Relaxed surfaces of Si2Mg2Li2KNaS8 (Pca21)

Miller indices refer to the conventional cell with roughly a = 12.4 Å, b = 6.3 Å, c = 17.7 Å. A slab's termination, or an adsorbate's site, needn't be the most stable one. Unless it was free, the lattice is the bulk crystal's, which may come from another functional.

A (012) slab (12 K, 24 Li, 24 Mg, 12 Na, 96 S and 24 Si atoms), relaxed in r2SCAN+rVV10 with the first 84 atoms held:
192
Lattice="12.4016 0 0 0 21.6506 0 0 0 31.1373" pbc="T T F"
S 11.137 6.093 11.91
S 7.466 16.918 11.91
Mg 2.665 2.6 12.053
Mg 0.159 8.081 12.104
Mg 3.536 13.425 12.053
Mg 6.041 18.906 12.104
S 6.149 10.666 12.292
S 0.052 21.492 12.292
S 2.366 7.142 12.431
S 3.834 17.967 12.431
S 6.721 1.802 12.511
S 11.882 12.627 12.511
Li 5.93 4.296 12.891
K 9.55 10.378 12.922
Li 0.27 15.121 12.891
K 9.053 21.203 12.922
Li 12.131 4.123 13.135
Li 6.471 14.948 13.135
S 10.303 2.531 13.784
K 3.349 9.784 13.757
S 8.299 13.356 13.784
K 2.852 20.61 13.757
Na 9.454 6.288 14.045
S 5.791 7.184 13.97
Na 9.148 17.114 14.045
S 0.41 18.01 13.97
S 12.349 9.285 14.236
S 6.253 20.111 14.236
S 1.793 2.661 14.3
S 4.408 13.486 14.3
Li 12.258 1.098 14.454
Li 6.344 11.923 14.454
Na 3.253 5.869 14.636
Na 2.947 16.694 14.636
Li 6.058 0.915 14.712
Li 0.143 11.74 14.712
S 4.936 3.788 15.154
S 1.265 14.613 15.154
S 8.635 8.542 15.313
S 9.968 19.367 15.313
S 11.991 6.092 15.507
S 6.611 16.918 15.507
Si 9.466 2.75 15.741
Si 6.563 8.205 15.672
Si 9.137 13.575 15.741
Si 12.04 19.03 15.672
Si 3.265 2.674 15.848
Si 2.936 13.499 15.848
Si 0.362 8.035 15.91
Si 5.839 18.86 15.91
S 8.567 4.625 15.973
S 5.681 10.137 16.016
S 10.035 15.45 15.973
S 0.52 20.963 16.016
S 7.994 1.284 16.238
S 10.609 12.109 16.238
S 4.102 0.754 16.285
S 2.434 7.807 16.347
S 2.098 11.579 16.285
S 3.767 18.632 16.347
Mg 9.736 9.967 16.92
Mg 8.866 20.793 16.92
S 11.137 2.461 17.021
Mg 6.36 4.625 16.968
S 7.466 13.287 17.021
Mg 12.242 15.45 16.968
Mg 0.159 4.45 17.215
Mg 3.536 9.794 17.164
Mg 6.041 15.275 17.215
Mg 2.665 20.619 17.164
S 6.149 7.035 17.403
S 0.052 17.861 17.403
S 2.366 3.51 17.542
S 3.834 14.336 17.542
S 11.882 8.996 17.622
S 6.721 19.822 17.622
Li 5.93 0.665 18.002
K 9.55 6.747 18.033
Li 0.27 11.49 18.002
K 9.053 17.572 18.033
Li 12.131 0.492 18.246
Li 6.471 11.317 18.246
K 3.349 6.153 18.868
K 2.852 16.979 18.868
K 9.658 14.157 8.194
S 8.206 16.979 8.626
K 2.748 2.768 8.654
S 10.084 5.972 8.659
Na 10.36 8.741 8.733
K 3.422 13.43 8.685
S 0.481 0.38 8.766
S 5.69 11.049 8.788
S 6.105 2.002 9.021
S 0.134 13.015 9.049
Li 6.207 18.488 8.975
Na 9.107 20.886 9.028
S 1.934 6.165 9.104
Li 6.561 8.878 9.071
S 4.358 16.904 9.125
Na 2.695 9.109 9.675
Na 2.442 20.467 9.651
Li 12.183 5.187 9.8
Li 6.168 4.216 9.912
Li 0.292 15.416 9.878
Li 6.37 15.854 9.949
S 1.217 18.057 9.99
S 4.96 7.402 10.088
S 9.998 1.403 10.237
S 8.661 12.03 10.201
S 12.178 9.786 10.373
S 6.615 20.536 10.386
Si 12.088 1.1 10.535
Si 6.554 11.83 10.527
Si 9.092 17.193 10.528
Si 9.419 6.313 10.58
Si 5.796 0.901 10.744
Si 3.245 6.246 10.707
S 8.544 8.28 10.744
Si 0.435 11.8 10.741
Si 2.977 17.101 10.71
S 10.001 19.047 10.866
S 0.514 3.051 11.017
S 5.725 13.783 10.972
S 10.537 15.677 11.028
S 2.498 11.459 11.192
S 3.754 0.572 11.278
S 4.137 4.379 11.296
S 2.137 15.217 11.349
S 7.944 4.998 11.429
Mg 8.857 2.794 11.777
Mg 9.716 13.521 11.774
Mg 12.259 19.084 11.781
Mg 6.374 8.243 11.903
S 8.335 9.68 18.993
S 10.298 20.493 18.971
Na 8.992 13.75 19.129
Na 9.717 2.735 19.276
S 5.779 3.725 19.256
Li 6.429 8.303 19.314
S 0.408 14.567 19.316
Li 12.203 19.067 19.422
S 12.375 5.71 19.463
S 4.561 9.877 19.502
S 6.287 16.337 19.519
S 1.611 20.763 19.481
Na 2.729 2.053 19.7
Na 3.533 12.708 19.699
Li 0.38 8.38 19.785
Li 5.922 19.677 19.977
S 8.082 0.956 20.299
S 1.459 10.814 20.272
S 10.496 11.856 20.274
S 8.718 4.944 20.365
S 6.432 13.052 20.401
S 4.599 0.222 20.464
S 12.266 2.52 20.451
S 9.894 15.926 20.499
Si 6.666 4.932 20.831
Si 9.43 10.1 20.804
Si 9.192 20.869 20.787
Si 11.919 15.616 20.991
Si 0.574 4.437 21.116
S 5.925 6.888 21.071
Mg 0.199 12.695 21.103
Si 5.736 14.957 21.108
Si 3.023 20.583 21.128
Mg 6.099 1.991 21.216
Si 3.128 9.809 21.163
Mg 10.46 6.2 21.32
S 10.873 8.57 21.297
S 0.505 17.521 21.282
S 4.028 18.735 21.277
S 3.633 14.814 21.433
Mg 7.915 17.057 21.376
S 7.788 19.427 21.416
S 2.627 4.128 21.457
S 2.423 7.819 21.517
Mg 6.021 10.956 21.563
Mg 0.175 0.522 21.658
Mg 2.72 16.895 22.054
Mg 4.062 5.888 22.151
S 10.611 21.03 22.378
S 8.144 10.262 22.45
S 6.019 3.972 22.618
Li 0.346 7.638 22.692
K 9.03 13.416 22.718
S 12.273 14.45 22.706
Li 12.318 19.402 22.697
S 12.059 5.27 22.84
S 3.974 10.748 22.791
S 6.705 15.614 22.853
S 1.931 21.039 22.871

A (100) slab (4 K, 8 Li, 8 Mg, 4 Na, 32 S and 8 Si atoms), relaxed in r2SCAN+rVV10 with the first 24 atoms held:
64
Lattice="6.2696 0 0 0 17.6498 0 0 0 29.001" pbc="T T F"
S 5.635 3.252 12.066
S 2.173 6.062 12.134
S 1.601 0.213 12.402
S 4.324 8.633 12.708
S 4.28 16.044 13.236
S 0.985 10.369 13.981
Si 6.123 3.319 14.139
S 0.943 13.961 14.09
Li 0.15 16.94 14.23
Mg 2.984 5.486 14.341
Li 2.977 0.993 14.357
S 4.327 12.094 14.448
S 1.942 3.269 14.553
Li 3.293 9.818 14.644
Mg 3.286 14.311 14.66
Li 6.12 8.115 14.771
S 5.327 5.136 14.911
Si 0.146 12.144 14.862
S 5.285 1.544 15.02
S 1.99 7.219 15.765
S 1.946 17.458 16.293
S 4.669 9.038 16.599
S 0.634 12.077 16.935
S 4.097 14.887 16.867
S 5.203 10.4 7.852
S 5.4 14.045 8.067
S 1.845 12.037 8.224
Li 3.001 10.043 8.549
Mg 3.113 13.971 8.589
Si 6.036 12.11 8.725
Li 6.029 8.467 8.876
S 4.382 6.931 9.655
S 4.269 0.016 10.192
S 1.689 9.035 10.373
S 2.204 14.913 10.617
Na 5.739 14.905 10.815
S 5.688 12.136 10.863
K 2.525 3.108 11.09
Si 3.15 7.662 11.155
Si 3.068 16.575 11.528
K 2.626 11.979 11.657
Mg 6.121 9.968 11.776
Na 5.699 6.039 11.937
Mg 5.58 0.847 11.979
Mg 0.69 9.672 17.022
Na 0.571 14.864 17.064
Mg 0.148 1.143 17.225
K 3.643 3.154 17.344
Si 3.201 7.751 17.473
Si 3.12 16.487 17.846
K 3.745 11.932 17.911
S 0.581 3.312 18.138
Na 0.53 6.08 18.186
S 4.066 6.088 18.384
S 4.581 0.21 18.628
S 2.001 8.841 18.809
S 1.887 15.756 19.346
Li 0.24 17.292 20.125
Si 0.233 3.285 20.276
Mg 3.157 5.146 20.412
Li 3.269 1.218 20.452
S 4.424 3.212 20.777
S 0.869 5.22 20.934
S 1.067 1.575 21.149

A (012) slab (12 K, 24 Li, 24 Mg, 12 Na, 96 S and 24 Si atoms), relaxed in r2SCAN+rVV10 with the first 80 atoms held:
192
Lattice="12.4016 0 0 0 21.6506 0 0 0 30.8932" pbc="T T F"
Mg 0.159 4.45 12.073
Mg 6.041 15.275 12.073
S 6.149 7.035 12.262
S 0.052 17.861 12.262
S 2.366 3.51 12.401
S 3.834 14.336 12.401
S 11.882 8.996 12.481
S 6.721 19.822 12.481
Li 5.93 0.665 12.861
K 9.55 6.747 12.891
Li 0.27 11.49 12.861
K 9.053 17.572 12.891
Li 12.131 0.492 13.105
Li 6.471 11.317 13.105
K 3.349 6.153 13.726
K 2.852 16.979 13.726
S 8.299 9.725 13.754
S 10.303 20.55 13.754
S 5.791 3.553 13.94
S 0.41 14.378 13.94
Na 9.454 2.657 14.015
Na 9.148 13.483 14.015
S 12.349 5.654 14.206
S 6.253 16.479 14.206
S 4.408 9.855 14.269
S 1.793 20.68 14.269
Li 6.344 8.292 14.423
Li 12.258 19.117 14.423
Na 3.253 2.237 14.606
Na 2.947 13.063 14.606
Li 0.143 8.109 14.681
Li 6.058 18.934 14.681
S 4.936 0.156 15.124
S 1.265 10.982 15.124
S 8.635 4.911 15.283
S 9.968 15.736 15.283
S 11.991 2.461 15.477
S 6.611 13.287 15.477
Si 6.563 4.573 15.641
Si 12.04 15.399 15.641
Si 9.137 9.944 15.71
Si 9.466 20.77 15.71
Si 2.936 9.868 15.818
Si 3.265 20.693 15.818
S 8.567 0.994 15.943
Si 0.362 4.404 15.88
S 10.035 11.819 15.943
Si 5.839 15.229 15.88
S 5.681 6.506 15.986
S 0.52 17.331 15.986
S 10.609 8.478 16.208
S 7.994 19.303 16.208
S 2.434 4.176 16.317
S 2.098 7.948 16.254
S 3.767 15.001 16.317
S 4.102 18.773 16.254
Mg 6.36 0.994 16.938
Mg 9.736 6.336 16.889
Mg 12.242 11.819 16.938
Mg 8.866 17.161 16.889
S 7.466 9.656 16.991
S 11.137 20.481 16.991
Mg 3.536 6.163 17.134
Mg 2.665 16.988 17.134
Mg 0.159 0.819 17.184
Mg 6.041 11.644 17.184
S 6.149 3.404 17.373
S 0.052 14.23 17.373
S 3.834 10.705 17.512
S 2.366 21.53 17.512
S 11.882 5.365 17.592
S 6.721 16.191 17.592
K 9.55 3.115 18.002
Li 0.27 7.859 17.972
K 9.053 13.941 18.002
Li 5.93 18.685 17.972
Li 6.471 7.686 18.216
Li 12.131 18.511 18.216
K 3.349 2.522 18.837
K 2.852 13.347 18.837
K 8.953 21.407 8.172
S 10.416 2.545 8.637
K 3.445 9.88 8.625
K 2.74 20.749 8.649
S 5.716 7.503 8.731
S 8.316 13.625 8.679
S 0.459 18.376 8.701
Li 0.021 4.052 8.946
Na 9.489 6.362 8.986
S 0.124 9.211 8.993
Li 6.224 14.862 8.971
Na 9.213 16.78 9.037
S 6.091 20.188 9.013
S 1.851 2.442 9.102
S 4.394 13.291 9.102
Na 2.492 16.786 9.518
Na 3.753 5.942 9.637
Li 0.118 11.505 9.811
Li 6.473 12.2 9.847
Li 5.891 0.943 9.89
Li 12.241 1.424 9.949
S 1.253 14.461 9.949
S 5.003 3.534 9.99
S 8.61 8.546 10.176
S 9.933 19.253 10.18
S 6.641 16.966 10.336
S 11.983 6.079 10.351
Si 9.531 2.74 10.542
Si 6.526 8.243 10.486
Si 12.058 19.037 10.488
Si 9.105 13.596 10.615
Si 3.224 2.601 10.702
Si 0.407 8.098 10.709
Si 2.983 13.453 10.67
Si 5.817 18.954 10.689
S 8.609 4.585 10.878
S 8.076 1.222 11.014
S 5.701 10.187 10.978
S 0.432 21.002 10.982
S 2.446 7.731 11.241
S 10.57 12.126 11.17
S 10.006 15.415 11.154
S 3.763 18.582 11.156
S 4.015 0.694 11.339
S 2.125 11.553 11.253
Mg 9.732 9.953 11.72
Mg 6.343 4.622 11.767
Mg 12.325 15.405 11.764
Mg 8.875 20.723 11.768
S 11.152 2.466 11.937
S 7.418 13.277 11.926
Mg 3.549 9.741 12.014
Mg 2.588 20.507 12.01
S 8.403 6.285 18.958
S 10.272 16.886 18.954
Na 9.429 20.738 18.965
S 0.347 10.758 19.171
S 5.715 21.56 19.192
Na 8.946 9.56 19.301
Li 12.163 15.499 19.278
S 6.208 12.817 19.449
S 12.295 1.99 19.457
S 4.432 6.241 19.509
S 1.582 17.119 19.488
Li 6.533 4.755 19.668
Na 3.34 9.188 19.682
Na 2.728 19.971 19.735
Li 0.269 4.881 19.796
Li 5.853 15.526 19.751
S 1.273 7.283 20.209
S 9.833 11.971 20.23
S 4.727 17.9 20.2
S 8.604 1.254 20.316
S 8.08 18.941 20.327
S 6.314 9.561 20.474
S 12.042 20.422 20.536
Si 11.875 12.008 20.727
Si 9.191 17.203 20.794
Si 6.55 1.034 20.852
S 0.219 13.967 20.941
Si 9.204 6.421 20.982
Si 0.434 0.674 21.097
S 5.7 2.948 21.102
Si 2.952 6.289 21.1
Si 5.606 11.497 21.079
Si 3.037 16.987 21.137
Mg 5.964 19.754 21.083
Mg 10.385 2.533 21.19
S 10.727 4.889 21.241
Mg 12.33 9.063 21.188
Mg 8.13 13.229 21.26
S 7.791 15.628 21.26
S 10.045 8.287 21.428
S 3.538 11.268 21.392
S 2.501 0.453 21.475
S 2.146 4.309 21.468
S 3.676 14.982 21.524
Mg 0.184 18.234 21.532
Mg 5.854 7.537 21.706
Mg 3.608 2.465 22.062
Mg 2.05 12.978 22.092
S 7.553 5.913 22.166
S 10.506 17.411 22.414
S 0.142 11.091 22.53
Li 5.814 14.691 22.608
S 6.226 21.564 22.61
Li 0.079 4.037 22.707
S 2.256 18.047 22.728
K 9.513 20.606 22.672
S 11.867 1.541 22.807
S 3.715 7.221 22.766
S 6.523 12.349 22.801

A (101) slab (8 K, 16 Li, 16 Mg, 8 Na, 64 S and 16 Si atoms), relaxed in r2SCAN+rVV10 with the first 71 atoms held:
128
Lattice="6.2696 0 0 0 21.5712 0 0 0 35.5767" pbc="T T F"
K 3.647 4.209 12.169
Li 0.15 10.361 12.27
K 2.623 15.28 12.576
S 0.634 4.826 12.854
S 1.946 0.874 13.218
Mg 0.15 2.481 13.155
S 1.601 12.166 13.236
Mg 3.286 7.962 13.43
S 0.943 18.317 13.426
S 4.28 10.199 13.599
Mg 3.286 18.931 13.691
Mg 6.12 13.767 13.868
S 0.943 8.003 14.097
Si 0.146 6.072 14.511
Si 3.069 11.574 14.675
S 4.327 16.995 14.792
Si 3.201 0.978 14.945
S 4.669 2.533 14.875
S 4.327 6.27 14.878
Si 0.146 17.274 15.103
S 4.097 20.671 15.165
S 4.324 13.163 15.358
S 0.985 15.315 15.402
Na 5.907 10.024 15.779
Li 3.293 4.295 16.027
Na 0.362 20.985 16.029
S 0.985 5.127 16.252
Li 3.293 15.245 16.261
S 2.173 10.73 16.367
S 1.99 1.524 16.603
S 0.634 18.41 16.837
Li 6.12 2.829 16.901
K 2.623 7.774 17.243
Li 6.12 13.925 17.344
K 3.647 18.845 17.65
S 5.635 8.391 17.927
Mg 6.12 6.046 18.229
S 4.324 4.439 18.292
S 4.669 15.731 18.309
S 5.327 0.311 18.5
Mg 2.984 11.527 18.504
S 1.99 13.764 18.673
Mg 2.984 0.925 18.765
Mg 0.15 17.332 18.941
S 5.327 11.568 19.171
Si 6.123 9.637 19.584
Si 3.201 15.139 19.749
S 1.601 6.097 19.949
S 1.942 20.56 19.866
Si 3.069 4.542 20.018
S 1.942 9.835 19.952
S 2.173 2.665 20.239
Si 6.123 20.839 20.176
S 1.946 16.728 20.432
S 5.285 18.88 20.475
Na 0.362 13.589 20.852
Na 5.907 2.979 21.102
Li 2.977 7.86 21.1
S 5.285 8.692 21.326
Li 2.977 18.81 21.335
S 4.097 14.295 21.44
S 4.28 5.089 21.676
S 5.635 0.404 21.91
Li 0.15 6.394 21.975
K 3.647 11.339 22.316
Li 0.15 17.49 22.417
K 2.623 0.839 22.723
S 0.634 11.956 23.001
Mg 0.15 9.61 23.302
S 1.946 8.003 23.366
S 1.601 19.296 23.383
S 5.52 1.404 7.781
S 4.315 8.841 8.036
S 4.35 19.025 8.165
S 5.319 14.773 8.42
S 1.831 6.631 8.468
Mg 2.901 4.529 8.712
Mg 5.82 20.837 8.724
Mg 3.04 15.172 8.909
Mg 5.926 10.108 9.143
S 5.184 4.44 9.359
Si 5.988 2.496 9.49
Si 3.03 8.047 9.479
S 1.804 13.316 9.72
S 1.807 2.768 9.909
Si 3.105 18.983 9.851
S 2.157 17.089 9.985
Na 5.725 17.224 10.023
S 1.61 20.508 9.996
Si 6.033 13.75 10.125
S 1.621 9.486 10.36
Na 0.258 6.561 10.637
S 5.144 11.858 10.611
Li 2.914 0.831 10.799
Li 2.776 11.553 10.992
S 5.267 1.398 11.244
S 4 7.28 11.233
S 4.371 19.248 11.555
S 5.688 14.995 11.833
Li 0.169 20.557 11.982
Mg 3.193 15.011 23.475
S 1.057 3.842 23.789
Mg 3.426 4.514 23.855
Mg 6.114 20.932 23.939
S 4.076 17.199 24.138
S 0.895 15.132 24.241
Si 0.139 13.16 24.693
S 4.589 9.735 25.024
S 4.305 13.416 25.029
Si 2.925 18.75 24.99
S 4.442 2.577 25.08
Si 3.148 8.128 25.153
S 4.202 6.293 25.339
Si 0.271 2.834 25.495
S 4.415 20.236 25.55
S 1.052 0.77 25.612
Na 6.163 17.236 25.635
Na 0.692 6.188 25.662
Li 3.081 11.477 25.761
Li 3.368 0.744 26.005
Li 0.211 10.083 26.546
S 0.958 12.395 26.495
S 1.932 8.467 26.821
S 1.926 18.392 26.829
Li 0.418 20.317 26.796
K 2.58 15.108 26.959
S 0.639 3.813 27.292
K 3.772 4.394 27.692

A (201) slab (8 K, 16 Li, 16 Mg, 8 Na, 64 S and 16 Si atoms), relaxed in r2SCAN+rVV10 with the first 46 atoms held:
128
Lattice="6.2696 0 0 0 37.4148 0 0 0 28.0745" pbc="T T F"
K 3.647 12.399 11.988
K 2.623 31.106 11.988
S 1.99 16.773 12.133
S 4.28 35.481 12.133
Li 2.977 0.889 12.33
Li 3.293 19.597 12.33
S 5.285 1.629 12.773
Mg 0.15 10.591 12.821
Li 6.12 17.948 12.775
S 0.985 20.336 12.773
Mg 6.12 29.299 12.821
Li 0.15 36.656 12.775
Si 3.201 8.262 13.004
Si 3.069 26.969 13.004
Na 0.362 6.471 13.645
S 5.327 15.091 13.63
Na 5.907 25.178 13.645
S 0.943 33.798 13.63
S 1.946 9.606 14.092
Mg 2.984 15.61 14.052
S 4.324 28.313 14.092
Mg 3.286 34.318 14.052
K 3.647 3.908 14.444
S 4.097 6.991 14.403
K 2.623 22.615 14.444
S 2.173 25.698 14.403
S 1.946 0.413 14.55
S 4.324 19.12 14.55
S 1.942 13.448 14.587
S 4.327 32.156 14.587
S 5.285 11.666 14.718
S 0.985 30.373 14.718
Mg 0.15 1.977 14.925
Mg 6.12 20.684 14.925
Si 6.123 13.632 14.961
Si 0.146 32.34 14.961
S 0.634 4.316 15.271
S 5.635 23.024 15.271
Li 2.977 11.366 15.526
Li 3.293 30.073 15.526
S 2.173 16.885 15.943
S 4.097 35.593 15.943
Si 3.201 0.045 16.239
Li 0.15 9.802 16.21
Si 3.069 18.752 16.239
Li 6.12 28.509 16.21
S 0.879 13.166 7.943
S 5.391 31.873 7.943
Mg 3.167 13.386 8.469
Mg 3.102 32.093 8.469
S 1.94 17.208 8.725
S 4.33 35.916 8.725
S 4.398 11.395 8.786
S 1.872 30.103 8.786
S 1.013 9.662 8.955
S 5.256 28.369 8.955
Si 0.217 11.594 9.211
Si 6.052 30.301 9.211
S 5.538 2.475 9.404
S 0.732 21.183 9.404
Mg 5.82 0.129 9.615
Mg 0.45 18.837 9.615
Li 3.213 9.647 9.709
Li 3.057 28.354 9.709
S 4.085 14.905 10.069
S 2.185 33.613 10.069
Na 0.541 14.993 10.228
Na 5.728 33.7 10.228
Li 0.088 8.113 10.413
Si 3.191 16.792 10.36
Li 6.181 26.82 10.413
Si 3.079 35.5 10.36
S 4.693 18.261 10.808
S 1.577 36.968 10.808
Mg 3.035 5.017 11.111
Mg 3.235 23.724 11.111
S 0.59 12.312 11.222
S 5.68 31.019 11.222
Si 6.075 3.048 11.326
Si 0.195 21.755 11.326
S 5.336 5.035 11.625
S 2.008 7.163 11.606
S 0.934 23.742 11.625
S 4.262 25.871 11.606
S 1.888 3.101 11.832
S 4.639 9.241 11.779
S 4.382 21.808 11.832
S 1.631 27.949 11.779
Na 5.641 16.916 16.17
Na 0.629 35.624 16.17
S 4.636 1.624 16.577
S 1.634 20.331 16.577
Mg 3.349 7.311 16.659
Mg 2.92 26.019 16.659
S 5.633 14.216 16.964
S 0.637 32.923 16.964
Si 0.211 5.078 17.226
Si 6.059 23.785 17.226
S 0.996 7.085 17.344
S 5.274 25.793 17.344
S 4.296 9.481 17.519
S 1.974 28.189 17.519
S 4.372 5.266 17.616
S 1.898 23.973 17.616
S 1.462 11.132 17.679
S 4.808 29.84 17.679
Li 3.133 3.124 17.78
Mg 5.463 11.987 17.842
Li 3.137 21.831 17.78
Mg 0.806 30.694 17.842
K 2.474 14.355 17.869
K 3.795 33.063 17.869
S 4.278 18.694 17.956
S 1.991 37.402 17.956
Li 0.254 1.555 18.161
Li 6.016 20.262 18.161
S 0.99 3.783 18.714
S 5.28 22.491 18.714
Si 3.001 10.396 19.04
Si 3.269 29.104 19.04
Na 6.262 8.963 19.372
Na 0.008 27.671 19.372
S 4.07 12.052 19.763
S 2.2 30.76 19.763
K 2.577 6.057 20.056
K 3.693 24.764 20.056
S 2.42 9.082 20.514
S 3.85 27.79 20.514
